Relaxed surfaces of N3Mo6Ir2Os7 (P-62m)

Miller indices refer to the conventional cell with roughly a = 4.8 Å, c = 11.5 Å. A slab's termination, or an adsorbate's site, needn't be the most stable one. Unless it was free, the lattice is the bulk crystal's, which may come from another functional.

A (0001) slab (4 Ir, 12 Mo, 6 N and 14 Os atoms), relaxed in r2SCAN with the first 21 atoms held:
36
Lattice="4.8432 0 0 0 8.3886 0 0 0 26.0475" pbc="T T F"
N 0.027 2.799 6.326
N 2.403 1.274 6.359
N 0.059 5.711 6.358
Mo 4.052 1.39 7.388
Mo 1.648 2.807 7.414
Mo 4.049 4.205 7.385
Mo 3.985 6.985 7.442
Mo 1.634 5.613 7.472
Mo 1.606 8.352 7.475
Ir 0 0 9.607
Os 2.422 1.398 9.604
Os 0 2.796 9.604
Ir 2.422 4.194 9.607
Os 0 5.592 9.604
Os 2.422 6.991 9.604
Os 1.621 0 11.774
Os 4.032 1.404 11.774
Os 1.611 2.79 11.774
Os 4.043 4.194 11.774
Os 1.611 5.599 11.774
Os 4.032 6.984 11.774
Ir 0.001 0.001 13.928
Os 2.41 1.387 13.893
Os 0.002 2.793 13.875
Ir 2.421 4.193 13.924
Os 0.006 5.597 13.913
Os 2.421 6.985 13.937
Mo 3.985 1.44 16.046
Mo 4.088 4.191 16.045
Mo 1.543 2.801 16.084
Mo 4.084 6.964 16.117
Mo 1.631 0.005 16.159
Mo 1.644 5.585 16.154
N 4.814 0.161 17.158
N 2.518 4.034 17.155
N 2.471 6.991 17.214

A (0001) slab (4 Ir, 12 Mo, 6 N and 14 Os atoms), relaxed in r2SCAN with the first 21 atoms held:
36
Lattice="4.8432 0 0 0 8.3886 0 0 0 26.0475" pbc="T T F"
N 2.467 6.992 6.32
N 4.816 0.148 6.369
N 2.517 4.048 6.367
Mo 1.629 0.005 7.375
Mo 1.549 2.803 7.433
Mo 1.641 5.586 7.379
Mo 4.079 6.966 7.414
Mo 3.991 1.442 7.47
Mo 4.088 4.199 7.475
Ir 0 0 9.607
Os 2.422 1.398 9.604
Os 0 2.796 9.604
Ir 2.422 4.194 9.607
Os 0 5.592 9.604
Os 2.422 6.991 9.604
Os 1.621 0 11.774
Os 4.032 1.404 11.774
Os 1.611 2.79 11.774
Os 4.043 4.194 11.774
Os 1.611 5.599 11.774
Os 4.032 6.984 11.774
Ir 4.83 0.01 13.921
Os 2.418 1.401 13.927
Os 0.002 2.807 13.932
Os 0.005 5.596 13.933
Os 2.419 6.989 13.871
Ir 2.431 4.193 13.952
Mo 1.603 8.353 16.045
Mo 4.05 1.393 16.15
Mo 1.647 2.807 16.128
Mo 1.633 5.625 16.062
Mo 3.977 6.99 16.083
Mo 4.051 4.21 16.157
N 2.398 1.262 17.173
N 0.027 2.802 17.214
N 0.058 5.73 17.175

A (0001) slab with N added as an adsorbate (8 Ir, 24 Mo, 13 N and 28 Os atoms), relaxed in r2SCAN with the first 42 atoms held:
73
Lattice="4.8432 8.3886 0 -4.8432 8.3886 0 0 0 26.0475" pbc="T T F"
N 0.027 2.799 6.326
N 0.027 11.188 6.326
N 0.059 5.711 6.358
N -2.44 9.663 6.359
N 2.403 9.663 6.359
N 0.059 14.1 6.358
Mo -0.791 1.39 7.388
Mo -0.794 4.205 7.385
Mo -0.858 6.985 7.442
Mo 3.985 6.985 7.442
Mo -0.791 9.779 7.388
Mo -3.196 11.195 7.414
Mo 1.648 11.195 7.414
Mo -0.794 12.593 7.385
Mo -3.209 5.613 7.472
Mo 1.634 5.613 7.472
Mo -3.237 8.352 7.475
Mo 1.606 8.352 7.475
Ir 0 0 9.607
Os 0 2.796 9.604
Ir -2.422 4.194 9.607
Ir 2.422 4.194 9.607
Os 0 5.592 9.604
Os -2.422 6.991 9.604
Os 2.422 6.991 9.604
Ir 0 8.389 9.607
Os -2.422 9.787 9.604
Os 2.422 9.787 9.604
Os 0 11.185 9.604
Os 0 13.981 9.604
Os -0.811 1.404 11.774
Os 1.611 2.79 11.774
Os -0.8 4.194 11.774
Os -3.232 5.599 11.774
Os 1.611 5.599 11.774
Os -0.811 6.984 11.774
Os 4.032 6.984 11.774
Os -3.222 8.389 11.774
Os 1.621 8.389 11.774
Os -0.811 9.793 11.774
Os 1.611 11.179 11.774
Os -0.8 12.583 11.774
Os 0 2.798 13.86
Ir 2.411 4.197 13.921
Os 0.008 5.595 13.903
Os -2.422 6.988 13.926
Os 2.427 6.99 13.927
Ir -4.834 8.394 13.922
Ir 0.004 8.388 13.927
Os -2.422 9.782 13.883
Os 2.405 9.786 13.885
Os 0 11.185 13.915
Ir 2.42 12.577 13.922
Os 0.007 13.978 13.926
Mo -0.747 4.175 16.048
Mo -0.812 1.453 16.052
Mo 1.577 2.753 16.052
Mo -0.782 6.946 16.121
Mo 1.643 8.454 16.119
Mo -0.871 9.783 16.113
Mo -0.822 12.6 16.111
Mo 1.605 13.954 16.116
Mo -0.788 15.383 16.112
Mo 1.657 5.617 16.182
Mo -3.228 8.343 16.181
Mo 1.577 11.207 16.188
N -0.027 0.169 17.182
N -2.251 4.122 17.182
N 2.278 4.087 17.18
N -2.402 6.935 17.211
N 2.446 7.052 17.206
N 0.001 8.384 17.153
N -0.062 11.182 17.203

A (0001) slab with N added as an adsorbate (8 Ir, 24 Mo, 13 N and 28 Os atoms), relaxed in r2SCAN with the first 42 atoms held:
73
Lattice="4.8432 8.3886 0 -4.8432 8.3886 0 0 0 26.0475" pbc="T T F"
N -2.376 6.992 6.32
N 2.467 6.992 6.32
N -0.027 0.148 6.369
N -2.326 4.048 6.367
N -0.027 8.536 6.369
N -2.326 12.437 6.367
Mo 1.549 2.803 7.433
Mo -3.203 5.586 7.379
Mo 1.641 5.586 7.379
Mo -0.764 6.966 7.414
Mo -3.214 8.393 7.375
Mo 1.629 8.393 7.375
Mo 1.549 11.192 7.433
Mo -0.764 15.355 7.414
Mo -0.755 4.199 7.475
Mo -0.853 9.831 7.47
Mo 3.991 9.831 7.47
Mo -0.755 12.587 7.475
Ir 0 0 9.607
Os 0 2.796 9.604
Ir -2.422 4.194 9.607
Ir 2.422 4.194 9.607
Os 0 5.592 9.604
Os -2.422 6.991 9.604
Os 2.422 6.991 9.604
Ir 0 8.389 9.607
Os -2.422 9.787 9.604
Os 2.422 9.787 9.604
Os 0 11.185 9.604
Os 0 13.981 9.604
Os -0.811 1.404 11.774
Os 1.611 2.79 11.774
Os -0.8 4.194 11.774
Os -3.232 5.599 11.774
Os 1.611 5.599 11.774
Os -0.811 6.984 11.774
Os 4.032 6.984 11.774
Os -3.222 8.389 11.774
Os 1.621 8.389 11.774
Os -0.811 9.793 11.774
Os 1.611 11.179 11.774
Os -0.8 12.583 11.774
Ir -0.001 0.01 13.922
Os -0.003 2.804 13.924
Os 0.002 5.59 13.919
Os -2.421 6.986 13.914
Os 2.419 6.989 13.854
Ir -0.014 8.387 13.927
Os -2.417 9.788 13.919
Os 2.421 9.786 13.919
Os 0.008 11.192 13.923
Ir -2.411 12.581 13.939
Os 0.001 13.987 13.915
Ir -2.413 4.196 13.959
Mo 1.628 2.819 16.121
Mo -0.803 4.226 16.129
Mo 1.655 5.635 16.055
Mo 3.993 7.006 16.052
Mo 1.635 8.342 16.05
Mo -3.261 8.397 16.117
Mo -0.796 9.753 16.125
Mo 1.631 11.172 16.126
Mo 1.594 13.973 16.129
Mo -0.807 1.425 16.163
Mo -0.83 6.98 16.169
Mo -0.78 12.572 16.158
N 0.005 2.832 17.209
N 0.148 5.654 17.193
N -2.458 6.994 17.206
N 2.395 9.648 17.191
N -2.424 9.793 17.181
N 0.013 11.151 17.206
N -0.113 14.079 17.188

A (0001) slab with O added as an adsorbate (8 Ir, 24 Mo, 12 N, 1 O and 28 Os atoms), relaxed in r2SCAN with the first 42 atoms held:
73
Lattice="4.8432 8.3886 0 -4.8432 8.3886 0 0 0 26.0475" pbc="T T F"
N 0.027 2.799 6.326
N 0.027 11.188 6.326
N 0.059 5.711 6.358
N -2.44 9.663 6.359
N 2.403 9.663 6.359
N 0.059 14.1 6.358
Mo -0.791 1.39 7.388
Mo -0.794 4.205 7.385
Mo -0.858 6.985 7.442
Mo 3.985 6.985 7.442
Mo -0.791 9.779 7.388
Mo -3.196 11.195 7.414
Mo 1.648 11.195 7.414
Mo -0.794 12.593 7.385
Mo -3.209 5.613 7.472
Mo 1.634 5.613 7.472
Mo -3.237 8.352 7.475
Mo 1.606 8.352 7.475
Ir 0 0 9.607
Os 0 2.796 9.604
Ir -2.422 4.194 9.607
Ir 2.422 4.194 9.607
Os 0 5.592 9.604
Os -2.422 6.991 9.604
Os 2.422 6.991 9.604
Ir 0 8.389 9.607
Os -2.422 9.787 9.604
Os 2.422 9.787 9.604
Os 0 11.185 9.604
Os 0 13.981 9.604
Os -0.811 1.404 11.774
Os 1.611 2.79 11.774
Os -0.8 4.194 11.774
Os -3.232 5.599 11.774
Os 1.611 5.599 11.774
Os -0.811 6.984 11.774
Os 4.032 6.984 11.774
Os -3.222 8.389 11.774
Os 1.621 8.389 11.774
Os -0.811 9.793 11.774
Os 1.611 11.179 11.774
Os -0.8 12.583 11.774
Os 0.046 2.803 13.894
Ir 2.41 4.209 13.852
Os 0.034 5.528 13.934
Os -2.406 6.992 13.913
Os 2.405 6.963 13.946
Ir -4.819 8.393 13.908
Ir 0.005 8.42 13.928
Os -2.449 9.796 13.865
Os 2.334 9.76 13.87
Os -0.02 11.183 13.936
Ir 2.41 12.574 13.923
Os 0.025 14.038 13.885
Mo 3.827 9.866 15.899
Mo -0.684 12.738 15.914
Mo -0.654 6.897 15.989
Mo -0.782 4.117 16.136
Mo -3.166 5.644 16.127
Mo 4.06 7.047 16.096
Mo -3.117 8.451 16.14
Mo 1.735 5.349 16.231
Mo 1.558 8.343 16.222
Mo -1.195 10.242 16.231
Mo 1.51 11.172 16.25
N -2.15 11.906 16.996
N 0.238 0.732 17.144
N -2.196 7.097 17.124
N 0.414 9.677 17.086
N -2.394 4.16 17.198
N 2.428 6.906 17.189
Mo 1.054 2.627 17.55
O 0.789 2.882 19.185

A (0001) slab with O added as an adsorbate (8 Ir, 24 Mo, 12 N, 1 O and 28 Os atoms), relaxed in r2SCAN with the first 42 atoms held:
73
Lattice="4.8432 8.3886 0 -4.8432 8.3886 0 0 0 26.0475" pbc="T T F"
N 0.027 2.799 6.326
N 0.027 11.188 6.326
N 0.059 5.711 6.358
N -2.44 9.663 6.359
N 2.403 9.663 6.359
N 0.059 14.1 6.358
Mo -0.791 1.39 7.388
Mo -0.794 4.205 7.385
Mo -0.858 6.985 7.442
Mo 3.985 6.985 7.442
Mo -0.791 9.779 7.388
Mo -3.196 11.195 7.414
Mo 1.648 11.195 7.414
Mo -0.794 12.593 7.385
Mo -3.209 5.613 7.472
Mo 1.634 5.613 7.472
Mo -3.237 8.352 7.475
Mo 1.606 8.352 7.475
Ir 0 0 9.607
Os 0 2.796 9.604
Ir -2.422 4.194 9.607
Ir 2.422 4.194 9.607
Os 0 5.592 9.604
Os -2.422 6.991 9.604
Os 2.422 6.991 9.604
Ir 0 8.389 9.607
Os -2.422 9.787 9.604
Os 2.422 9.787 9.604
Os 0 11.185 9.604
Os 0 13.981 9.604
Os -0.811 1.404 11.774
Os 1.611 2.79 11.774
Os -0.8 4.194 11.774
Os -3.232 5.599 11.774
Os 1.611 5.599 11.774
Os -0.811 6.984 11.774
Os 4.032 6.984 11.774
Os -3.222 8.389 11.774
Os 1.621 8.389 11.774
Os -0.811 9.793 11.774
Os 1.611 11.179 11.774
Os -0.8 12.583 11.774
Ir 0.004 0.005 13.906
Os 0.01 2.813 13.896
Ir -2.412 4.197 13.902
Ir 2.411 4.206 13.929
Os 0.008 5.577 13.924
Os -2.425 6.989 13.909
Os 2.418 6.986 13.909
Ir 0.005 8.393 13.91
Os -2.41 9.779 13.916
Os 2.424 9.771 13.873
Os -0.016 11.201 13.911
Os 0.011 13.989 13.882
Mo 4.015 9.82 16.015
Mo 1.566 11.124 15.993
Mo -0.79 6.945 16.085
Mo -3.218 8.393 16.117
Mo 1.645 8.405 16.095
Mo -3.262 11.122 16.099
Mo -0.803 12.635 16.057
Mo 1.575 13.944 16.088
Mo -0.797 15.374 16.098
Mo 1.628 5.589 16.2
Mo -0.791 9.812 16.225
Mo -0.837 4.132 16.255
N -0.039 0.101 17.137
N 2.428 6.94 17.211
N -2.425 6.959 17.156
N -0.009 8.388 17.176
N -1.589 11.285 17.184
N 2.372 12.441 17.177
O 0.811 4.188 17.327

A (0001) slab (8 Ir, 24 Mo, 12 N and 28 Os atoms), relaxed in r2SCAN with the first 42 atoms held:
72
Lattice="4.8432 8.3886 0 -4.8432 8.3886 0 0 0 26.0475" pbc="T T F"
N 0.027 2.799 6.326
N 0.027 11.188 6.326
N 0.059 5.711 6.358
N -2.44 9.663 6.359
N 2.403 9.663 6.359
N 0.059 14.1 6.358
Mo -0.791 1.39 7.388
Mo -0.794 4.205 7.385
Mo -0.858 6.985 7.442
Mo 3.985 6.985 7.442
Mo -0.791 9.779 7.388
Mo -3.196 11.195 7.414
Mo 1.648 11.195 7.414
Mo -0.794 12.593 7.385
Mo -3.209 5.613 7.472
Mo 1.634 5.613 7.472
Mo -3.237 8.352 7.475
Mo 1.606 8.352 7.475
Ir 0 0 9.607
Os 0 2.796 9.604
Ir -2.422 4.194 9.607
Ir 2.422 4.194 9.607
Os 0 5.592 9.604
Os -2.422 6.991 9.604
Os 2.422 6.991 9.604
Ir 0 8.389 9.607
Os -2.422 9.787 9.604
Os 2.422 9.787 9.604
Os 0 11.185 9.604
Os 0 13.981 9.604
Os -0.811 1.404 11.774
Os 1.611 2.79 11.774
Os -0.8 4.194 11.774
Os -3.232 5.599 11.774
Os 1.611 5.599 11.774
Os -0.811 6.984 11.774
Os 4.032 6.984 11.774
Os -3.222 8.389 11.774
Os 1.621 8.389 11.774
Os -0.811 9.793 11.774
Os 1.611 11.179 11.774
Os -0.8 12.583 11.774
Ir 0.001 0.004 13.918
Os 0.005 2.792 13.872
Ir -2.418 4.194 13.913
Ir 2.419 4.197 13.915
Os -0.007 5.593 13.886
Os -2.427 6.982 13.922
Os 2.416 6.99 13.923
Ir 0.005 8.394 13.924
Os -2.424 9.786 13.943
Os 2.421 9.772 13.882
Os -0.009 11.192 13.923
Os 0.013 13.984 13.901
Mo -0.803 1.445 16.035
Mo 1.571 11.144 16.042
Mo 1.552 2.82 16.091
Mo -0.785 4.185 16.085
Mo 1.609 5.57 16.058
Mo -0.763 6.923 16.099
Mo -3.204 8.368 16.138
Mo 1.655 8.406 16.129
Mo -0.78 12.614 16.055
Mo 1.596 13.933 16.129
Mo -0.795 15.363 16.116
Mo -0.806 9.802 16.223
N -0.014 0.111 17.147
N -2.403 6.939 17.179
N 2.417 6.879 17.177
N 0.008 8.395 17.184
N -1.681 11.276 17.176
N 2.49 12.413 17.164

A (0001) slab with N added as an adsorbate (8 Ir, 24 Mo, 13 N and 28 Os atoms), relaxed in r2SCAN with the first 42 atoms held:
73
Lattice="4.8432 8.3886 0 -4.8432 8.3886 0 0 0 26.0475" pbc="T T F"
N 0.027 2.799 6.326
N 0.027 11.188 6.326
N 0.059 5.711 6.358
N -2.44 9.663 6.359
N 2.403 9.663 6.359
N 0.059 14.1 6.358
Mo -0.791 1.39 7.388
Mo -0.794 4.205 7.385
Mo -0.858 6.985 7.442
Mo 3.985 6.985 7.442
Mo -0.791 9.779 7.388
Mo -3.196 11.195 7.414
Mo 1.648 11.195 7.414
Mo -0.794 12.593 7.385
Mo -3.209 5.613 7.472
Mo 1.634 5.613 7.472
Mo -3.237 8.352 7.475
Mo 1.606 8.352 7.475
Ir 0 0 9.607
Os 0 2.796 9.604
Ir -2.422 4.194 9.607
Ir 2.422 4.194 9.607
Os 0 5.592 9.604
Os -2.422 6.991 9.604
Os 2.422 6.991 9.604
Ir 0 8.389 9.607
Os -2.422 9.787 9.604
Os 2.422 9.787 9.604
Os 0 11.185 9.604
Os 0 13.981 9.604
Os -0.811 1.404 11.774
Os 1.611 2.79 11.774
Os -0.8 4.194 11.774
Os -3.232 5.599 11.774
Os 1.611 5.599 11.774
Os -0.811 6.984 11.774
Os 4.032 6.984 11.774
Os -3.222 8.389 11.774
Os 1.621 8.389 11.774
Os -0.811 9.793 11.774
Os 1.611 11.179 11.774
Os -0.8 12.583 11.774
Os 0.013 2.812 13.903
Ir -2.419 4.2 13.897
Ir 2.411 4.204 13.926
Os 0.002 5.579 13.924
Os -2.425 6.993 13.909
Os 2.417 6.988 13.905
Ir -4.838 8.395 13.905
Ir 0.005 8.39 13.909
Os -2.409 9.784 13.914
Os 2.426 9.772 13.877
Os -0.016 11.198 13.905
Os 0.009 13.996 13.884
Mo -0.822 1.446 16.009
Mo 1.573 11.105 15.997
Mo -0.801 12.618 16.041
Mo -0.804 6.942 16.086
Mo -3.215 8.415 16.117
Mo 1.654 8.381 16.101
Mo -3.211 11.18 16.136
Mo 1.563 13.956 16.095
Mo -0.799 15.374 16.104
Mo -0.872 4.143 16.244
Mo 1.611 5.568 16.175
Mo -0.758 9.786 16.224
N -0.037 0.096 17.126
N 0.741 4.17 17.238
N 2.435 6.912 17.207
N -2.447 6.976 17.154
N 0.003 8.355 17.183
N -1.537 11.241 17.204
N 2.3 12.445 17.178
